Relaxed structures: Cu2BiO4

In Cu2BiO4, a fraction x of the Cu atoms was replaced by Ag. Every composition used one cell of 14 atoms with 4 of these sites, and the atoms and the lattice relaxed.

Cu2BiO4 (I41/a), spin-polarized, relaxed in r2SCAN (doubtful):
{"group": "I4_1/a", "origin": 2, "cell": {"a": 5.778, "c": 9.696}, "sites": [["Bi", "4b", 0, 0.25, 0.625], ["Cu", "8c", 0, 0, 0], ["O", "16f", 0.1424, 0.0295, 0.8253]]}

CuAgBiO4 (P-1), spin-polarized, relaxed in r2SCAN (doubtful):
{"group": "P-1", "cell": {"a": 5.852, "b": 5.946, "c": 6.376, "alpha": 115.94, "beta": 115.46, "gamma": 90.92}, "sites": [["Ag", "1b", 0, 0, 0.5], ["Ag", "1c", 0, 0.5, 0], ["Bi", "2i", 0.3769, 0.1453, 0.2522], ["Cu", "1e", 0.5, 0.5, 0], ["Cu", "1g", 0, 0.5, 0.5], ["O", "2i", 0.021, 0.7228, 0.8401], ["O", "2i", 0.2295, 0.814, 0.3594], ["O", "2i", 0.3275, 0.1548, 0.8647], ["O", "2i", 0.3622, 0.4795, 0.6533]]}

CuAg3Bi2O8 (P-1), relaxed in r2SCAN:
{"group": "P-1", "cell": {"a": 5.939, "b": 6.082, "c": 6.475, "alpha": 116.59, "beta": 114.1, "gamma": 93.93}, "sites": [["Ag", "1c", 0, 0.5, 0], ["Ag", "1e", 0.5, 0.5, 0], ["Ag", "1g", 0, 0.5, 0.5], ["Bi", "2i", 0.3586, 0.1297, 0.2508], ["Cu", "1b", 0, 0, 0.5], ["O", "2i", 0.0422, 0.0984, 0.8348], ["O", "2i", 0.2462, 0.503, 0.3609], ["O", "2i", 0.3187, 0.7142, 0.861], ["O", "2i", 0.3424, 0.167, 0.6312]]}

Ag2BiO4 (I41/a), relaxed in r2SCAN:
{"group": "I4_1/a", "origin": 2, "cell": {"a": 6.013, "c": 10.294}, "sites": [["Ag", "8c", 0, 0, 0], ["Bi", "4b", 0, 0.25, 0.625], ["O", "16f", 0.1506, 0.0549, 0.8209]]}
